Relaxed structures: Pmc21 AlInN2(010) [wurtzite (10-10)] on Fm-3m SrSe(100)

6 cells of AlInN2(010) on 5 of SrSe(100), with [100] along [001]; the film is strained by −3.0% and −4.9% in the plane and +3.1% along its normal. The learned potential PET-MAD placed the film on the substrate, for up to three pairs of terminations. DFT then relaxed up to 6 Å on each side of the interface, with the rest of the substrate held and the rest of the film rigid, and the same atoms of each slab alone.

The interface (48 Al, 48 In, 96 N, 30 Se and 30 Sr atoms), relaxed in r2SCAN+rVV10:
252
Lattice="4.4203 4.4203 0 -13.2608 8.8405 0 0 0 53.76" pbc="T T F"
Se 0.001 0.004 6.845
Se -4.42 4.425 6.845
Se 0.001 4.425 6.845
Se -8.84 8.845 6.845
Se -4.42 8.845 6.845
Sr -2.209 2.214 6.927
Sr 2.212 2.214 6.927
Sr -6.629 6.634 6.927
Sr -2.209 6.634 6.927
Sr -6.629 11.054 6.927
Sr 0.005 0.005 9.964
Se -2.21 2.214 9.99
Se 2.211 2.214 9.99
Sr -4.415 4.425 9.964
Sr 0.005 4.425 9.964
Se -6.63 6.634 9.99
Se -2.21 6.634 9.99
Sr -8.836 8.845 9.964
Sr -4.415 8.845 9.964
Se -6.63 11.054 9.99
Se 0 0 13.1
Sr -2.21 2.21 13.1
Sr 2.21 2.21 13.1
Se -4.42 4.42 13.1
Se 0 4.42 13.1
Sr -6.63 6.63 13.1
Sr -2.21 6.63 13.1
Se -8.841 8.84 13.1
Se -4.42 8.841 13.1
Sr -6.63 11.051 13.1
Sr 0 0 16.226
Se -2.21 2.21 16.226
Se 2.21 2.21 16.226
Sr -4.42 4.42 16.226
Sr 0 4.42 16.226
Se -6.63 6.63 16.226
Se -2.21 6.63 16.226
Sr -8.841 8.84 16.226
Sr -4.42 8.841 16.226
Se -6.63 11.051 16.226
Sr -2.164 2.163 19.299
Sr 2.189 2.23 19.326
Se -0.06 4.48 19.338
Sr -6.644 11.064 19.285
Se -8.815 13.233 19.323
Se -4.344 4.345 19.423
Sr -6.554 6.554 19.369
Sr -2.27 6.691 19.392
Se -8.808 8.807 19.352
Se -4.461 8.881 19.355
Se 2.115 2.298 22.296
Sr -8.832 8.829 22.317
Sr -0.085 4.5 22.351
Se -6.419 6.415 22.409
Se -2.05 2.046 22.453
Se -6.648 11.066 22.531
Se -2.372 6.792 22.616
Sr -4.532 8.95 22.594
Sr -4.202 4.202 22.727
Sr -8.788 13.203 22.667
In -1.878 1.923 25.226
N -3.358 3.404 25.228
In -3.189 7.654 25.21
N -4.702 9.166 25.223
In -6.988 11.452 25.214
N -8.471 12.936 25.229
N -1.045 5.512 25.314
In -5.701 5.747 25.389
N -7.153 7.2 25.455
N -10.599 10.648 25.464
In 0.386 4.082 25.613
In -9.161 9.209 25.651
Al -2.55 4.764 26.186
Al -8.472 6.204 26.243
Al -0.297 7.016 26.188
Al -6.159 8.518 26.246
Al -12.097 9.883 26.226
Al -9.835 12.144 26.231
N -3.861 6.075 26.406
N -1.609 8.327 26.405
N -0.186 2.312 26.466
N 2.156 4.652 26.469
N -9.81 7.459 26.516
N -7.412 9.857 26.52
N -1.996 4.235 27.935
N 0.231 6.462 27.936
N -7.883 5.693 27.971
N -5.647 7.929 27.973
N -11.582 9.383 27.99
N -9.336 11.629 27.993
Al -6.578 4.4 28.145
Al -4.354 6.624 28.145
Al -0.709 2.924 28.174
Al 1.543 5.176 28.176
Al -10.295 8.076 28.209
Al -8.029 10.342 28.211
N -1.448 1.496 29.121
N 0.76 3.706 29.076
N -5.127 5.173 29.083
In -1.381 5.847 29.15
In -7.286 7.331 29.144
N -2.896 7.363 29.086
N -8.81 8.856 29.086
N -6.581 11.049 29.148
In -3.612 3.658 29.161
In -13.195 8.822 29.193
In -5.068 9.534 29.184
In -10.974 11.02 29.155
In -1.769 1.817 31.194
In 0.442 4.028 31.194
In -5.452 5.501 31.194
In -3.242 7.711 31.194
In -9.136 9.184 31.194
In -6.926 11.395 31.194
N -3.288 3.328 31.279
N -1.077 5.538 31.279
N -6.971 7.012 31.279
N -4.761 9.222 31.279
N -10.655 10.695 31.279
N -8.445 12.905 31.279
Al -2.53 4.782 32.22
Al -8.423 6.256 32.22
Al -0.32 6.992 32.22
Al -6.213 8.466 32.22
Al -12.107 9.939 32.22
Al -9.897 12.149 32.22
N -0.147 2.41 32.394
N 2.063 4.62 32.394
N -3.83 6.094 32.394
N -9.724 7.567 32.394
N -1.62 8.304 32.394
N -7.514 9.777 32.394
N -1.989 4.252 33.917
N -7.883 5.725 33.917
N 0.221 6.462 33.917
N -5.673 7.935 33.917
N -11.566 9.409 33.917
N -9.356 11.619 33.917
Al -0.688 2.942 34.092
Al -6.582 4.415 34.092
Al 1.522 5.152 34.092
Al -4.372 6.625 34.092
Al -10.265 8.098 34.092
Al -8.055 10.309 34.092
N -1.446 1.487 35.033
N 0.764 3.697 35.033
N -5.13 5.171 35.033
N -2.92 7.381 35.033
N -8.813 8.854 35.033
N -6.603 11.064 35.033
In -3.611 3.658 35.12
In -1.4 5.868 35.12
In -7.294 7.342 35.12
In -13.188 8.815 35.12
In -5.084 9.552 35.12
In -10.978 11.025 35.12
In -1.769 1.817 37.135
In 0.442 4.028 37.135
In -5.452 5.501 37.135
In -3.242 7.711 37.135
In -9.136 9.184 37.135
In -6.926 11.395 37.135
N -3.288 3.328 37.221
N -1.077 5.538 37.221
N -6.971 7.012 37.221
N -4.761 9.222 37.221
N -10.655 10.695 37.221
N -8.445 12.905 37.221
Al -2.53 4.782 38.161
Al -8.423 6.256 38.161
Al -0.32 6.992 38.161
Al -6.213 8.466 38.161
Al -12.107 9.939 38.161
Al -9.897 12.149 38.161
N -0.147 2.41 38.336
N 2.063 4.62 38.336
N -3.83 6.094 38.336
N -9.724 7.567 38.336
N -1.62 8.304 38.336
N -7.514 9.777 38.336
N -1.989 4.252 39.859
N -7.883 5.725 39.859
N 0.221 6.462 39.859
N -5.673 7.935 39.859
N -11.566 9.409 39.859
N -9.356 11.619 39.859
Al -0.688 2.942 40.034
Al -6.582 4.415 40.034
Al 1.522 5.152 40.034
Al -4.372 6.625 40.034
Al -10.265 8.098 40.034
Al -8.055 10.309 40.034
N -1.446 1.487 40.975
N 0.764 3.697 40.975
N -5.13 5.171 40.975
N -2.92 7.381 40.975
N -8.813 8.854 40.975
N -6.603 11.064 40.975
In -3.611 3.658 41.062
In -1.4 5.868 41.062
In -7.294 7.342 41.062
In -13.188 8.815 41.062
In -5.084 9.552 41.062
In -10.978 11.025 41.062
In -1.761 1.808 43.08
N -3.277 3.324 43.145
In 0.449 4.018 43.08
In -5.445 5.491 43.08
N -1.067 5.535 43.145
N -6.961 7.008 43.145
In -3.234 7.701 43.08
In -9.128 9.175 43.08
N -4.751 9.218 43.145
N -10.644 10.691 43.145
In -6.918 11.385 43.08
N -8.434 12.902 43.145
Al -2.528 4.786 44.053
Al -8.422 6.259 44.053
Al -0.318 6.996 44.053
Al -6.212 8.469 44.053
Al -12.105 9.943 44.053
Al -9.895 12.153 44.053
N -0.143 2.4 44.279
N 2.067 4.611 44.279
N -3.827 6.084 44.279
N -9.72 7.557 44.279
N -1.617 8.294 44.279
N -7.51 9.767 44.279
N -1.979 4.233 45.771
N -7.873 5.707 45.771
N 0.231 6.444 45.771
N -5.662 7.917 45.771
N -11.556 9.39 45.771
N -9.346 11.601 45.771
Al -0.677 2.935 46.034
Al -6.571 4.409 46.034
Al 1.533 5.145 46.034
Al -4.361 6.619 46.034
Al -10.254 8.092 46.034
Al -8.044 10.302 46.034
In -0.035 0.08 46.817
In 2.176 2.29 46.817
In -3.718 3.763 46.817
In -1.508 5.973 46.817
In -7.402 7.447 46.817
In -5.192 9.657 46.817
N -1.471 1.517 46.931
N 0.739 3.728 46.931
N -5.154 5.201 46.931
N -2.944 7.411 46.931
N -8.838 8.884 46.931
N -6.628 11.095 46.931

The strained slab of Pmc21 AlInN2(010) [wurtzite (10-10)] alone (48 Al, 48 In and 96 N atoms), relaxed in r2SCAN+rVV10:
192
Lattice="4.4203 4.4203 0 -13.2608 8.8405 0 0 0 35.84" pbc="T T F"
N -3.304 3.351 7.109
N -1.094 5.561 7.109
N -6.988 7.035 7.109
N -4.777 9.245 7.109
N -10.671 10.718 7.109
N -8.461 12.929 7.109
In -1.863 1.911 7.215
In 0.347 4.121 7.215
In -5.547 5.594 7.215
In -3.337 7.804 7.215
In -9.23 9.278 7.215
In -7.02 11.488 7.215
Al -2.51 4.767 7.997
Al -8.403 6.241 7.997
Al -0.3 6.978 7.997
Al -6.193 8.451 7.997
Al -12.087 9.924 7.997
Al -9.877 12.134 7.997
N -0.125 2.383 8.265
N 2.085 4.593 8.265
N -3.809 6.066 8.265
N -9.702 7.54 8.265
N -1.599 8.277 8.265
N -7.492 9.75 8.265
N -1.975 4.232 9.756
N -7.869 5.706 9.756
N 0.235 6.442 9.756
N -5.659 7.916 9.756
N -11.552 9.389 9.756
N -9.342 11.599 9.756
Al -0.677 2.936 9.98
Al -6.571 4.409 9.98
Al 1.533 5.146 9.98
Al -4.361 6.619 9.98
Al -10.255 8.093 9.98
Al -8.045 10.303 9.98
N -1.429 1.477 10.896
N 0.781 3.687 10.896
N -5.113 5.161 10.896
N -2.902 7.371 10.896
N -8.796 8.844 10.896
N -6.586 11.054 10.896
In -3.594 3.641 10.957
In -1.384 5.851 10.957
In -7.278 7.325 10.957
In -13.171 8.798 10.957
In -5.067 9.535 10.957
In -10.961 11.008 10.957
In -1.76 1.809 12.986
In 0.451 4.02 12.986
In -5.443 5.493 12.986
In -3.233 7.703 12.986
In -9.127 9.177 12.986
In -6.917 11.387 12.986
N -3.279 3.32 13.072
N -1.069 5.53 13.072
N -6.962 7.004 13.072
N -4.752 9.214 13.072
N -10.646 10.688 13.072
N -8.436 12.898 13.072
Al -2.521 4.774 14.012
Al -8.414 6.248 14.012
Al -0.311 6.985 14.012
Al -6.204 8.458 14.012
Al -12.098 9.931 14.012
Al -9.888 12.142 14.012
N -0.138 2.402 14.187
N 2.072 4.612 14.187
N -3.821 6.086 14.187
N -9.715 7.559 14.187
N -1.611 8.296 14.187
N -7.505 9.769 14.187
N -1.98 4.244 15.709
N -7.874 5.717 15.709
N 0.23 6.454 15.709
N -5.664 7.927 15.709
N -11.557 9.401 15.709
N -9.347 11.611 15.709
Al -0.679 2.934 15.885
Al -6.573 4.407 15.885
Al 1.531 5.144 15.885
Al -4.363 6.617 15.885
Al -10.257 8.091 15.885
Al -8.046 10.301 15.885
N -1.437 1.479 16.826
N 0.773 3.689 16.826
N -5.121 5.163 16.826
N -2.91 7.373 16.826
N -8.804 8.846 16.826
N -6.594 11.056 16.826
In -3.602 3.65 16.913
In -1.391 5.86 16.913
In -7.285 7.334 16.913
In -13.179 8.807 16.913
In -5.075 9.544 16.913
In -10.969 11.017 16.913
In -1.76 1.809 18.928
In 0.451 4.02 18.928
In -5.443 5.493 18.928
In -3.233 7.703 18.928
In -9.127 9.177 18.928
In -6.917 11.387 18.928
N -3.279 3.32 19.014
N -1.069 5.53 19.014
N -6.962 7.004 19.014
N -4.752 9.214 19.014
N -10.646 10.688 19.014
N -8.436 12.898 19.014
Al -2.521 4.774 19.954
Al -8.414 6.248 19.954
Al -0.311 6.985 19.954
Al -6.204 8.458 19.954
Al -12.098 9.931 19.954
Al -9.888 12.142 19.954
N -0.138 2.402 20.129
N 2.072 4.612 20.129
N -3.821 6.086 20.129
N -9.715 7.559 20.129
N -1.611 8.296 20.129
N -7.505 9.769 20.129
N -1.98 4.244 21.651
N -7.874 5.717 21.651
N 0.23 6.454 21.651
N -5.664 7.927 21.651
N -11.557 9.401 21.651
N -9.347 11.611 21.651
Al -0.679 2.934 21.826
Al -6.573 4.407 21.826
Al 1.531 5.144 21.826
Al -4.363 6.617 21.826
Al -10.257 8.091 21.826
Al -8.046 10.301 21.826
N -1.437 1.479 22.768
N 0.773 3.689 22.768
N -5.121 5.163 22.768
N -2.91 7.373 22.768
N -8.804 8.846 22.768
N -6.594 11.056 22.768
In -3.602 3.65 22.855
In -1.391 5.86 22.855
In -7.285 7.334 22.855
In -13.179 8.807 22.855
In -5.075 9.544 22.855
In -10.969 11.017 22.855
In -1.752 1.8 24.873
N -3.268 3.317 24.938
In 0.458 4.01 24.873
In -5.436 5.483 24.873
N -1.058 5.527 24.938
N -6.952 7 24.938
In -3.225 7.693 24.873
In -9.119 9.167 24.873
N -4.742 9.21 24.938
N -10.635 10.684 24.938
In -6.909 11.377 24.873
N -8.425 12.894 24.938
Al -2.519 4.778 25.846
Al -8.413 6.251 25.846
Al -0.309 6.988 25.846
Al -6.203 8.461 25.846
Al -12.096 9.935 25.846
Al -9.886 12.145 25.846
N -0.134 2.392 26.072
N 2.076 4.603 26.072
N -3.818 6.076 26.072
N -9.711 7.549 26.072
N -1.608 8.286 26.072
N -7.501 9.759 26.072
N -1.97 4.226 27.564
N -7.864 5.699 27.564
N 0.24 6.436 27.564
N -5.654 7.909 27.564
N -11.547 9.383 27.564
N -9.337 11.593 27.564
Al -0.668 2.927 27.827
Al -6.562 4.401 27.827
Al 1.542 5.137 27.827
Al -4.351 6.611 27.827
Al -10.245 8.084 27.827
Al -8.035 10.294 27.827
In -0.026 0.072 28.61
In 2.185 2.282 28.61
In -3.709 3.755 28.61
In -1.499 5.965 28.61
In -7.393 7.439 28.61
In -5.183 9.649 28.61
N -1.462 1.509 28.723
N 0.748 3.72 28.723
N -5.145 5.193 28.723
N -2.935 7.403 28.723
N -8.829 8.877 28.723
N -6.619 11.087 28.723
